Relaxed crystal structures

ZnAl2Se3S (R-3m), relaxed in r2SCAN+rVV10:
{"group": "R-3m", "cell": {"a": 7.361, "c": 18.029}, "sites": [["Zn", "6c", 0, 0, 0.3646], ["Al", "3a", 0, 0, 0], ["Al", "9d", 0.5, 0, 0.5], ["S", "6c", 0, 0, 0.2351], ["Se", "18h", 0.1573, 0.8427, 0.0849]]}

MgZnSnSe4 (I-4), relaxed in r2SCAN+rVV10:
{"group": "I-4", "cell": {"a": 5.614, "c": 11.678}, "sites": [["Zn", "2a", 0, 0, 0], ["Sn", "2b", 0, 0, 0.5], ["Mg", "2c", 0, 0.5, 0.25], ["Se", "8g", 0.2654, 0.2224, 0.1306]]}

Zn4In3Al5Se16 (P-4), relaxed in r2SCAN+rVV10:
{"group": "P-4", "cell": {"a": 8.01, "c": 10.926}, "sites": [["Zn", "1a", 0, 0, 0], ["Zn", "1c", 0.5, 0.5, 0], ["Zn", "2g", 0, 0.5, 0.5013], ["Al", "1b", 0, 0, 0.5], ["In", "1d", 0.5, 0.5, 0.5], ["In", "2g", 0, 0.5, 0.0007], ["Al", "4h", 0.2492, 0.2451, 0.2522], ["Se", "4h", 0.2393, 0.9896, 0.1389], ["Se", "4h", 0.7403, 0.4964, 0.1413], ["Se", "4h", 0.7537, 0.9972, 0.6281], ["Se", "4h", 0.2395, 0.491, 0.6397]]}

ZnInAlSe4 (I-4), relaxed in r2SCAN+rVV10:
{"group": "I-4", "cell": {"a": 5.599, "c": 11.253}, "sites": [["Al", "2a", 0, 0, 0], ["In", "2b", 0, 0, 0.5], ["Zn", "2c", 0, 0.5, 0.25], ["Se", "8g", 0.2478, 0.2207, 0.1351]]}

ZnInAlSe4 (I-4), relaxed in r2SCAN+rVV10:
{"group": "I-4", "cell": {"a": 5.557, "c": 11.408}, "sites": [["Zn", "2a", 0, 0, 0], ["Al", "2b", 0, 0, 0.5], ["In", "2c", 0, 0.5, 0.25], ["Se", "8g", 0.2806, 0.2297, 0.1249]]}

ZnInAlSe4 (R3m), relaxed in r2SCAN+rVV10:
{"group": "R3m", "cell": {"a": 3.956, "c": 37.986}, "sites": [["In", "3a", 0, 0, 0], ["Zn", "3a", 0, 0, 0.2271], ["Al", "3a", 0, 0, 0.7717], ["Se", "3a", 0, 0, 0.2969], ["Se", "3a", 0, 0, 0.8758], ["Se", "3a", 0, 0, 0.7097], ["Se", "3a", 0, 0, 0.1295]]}
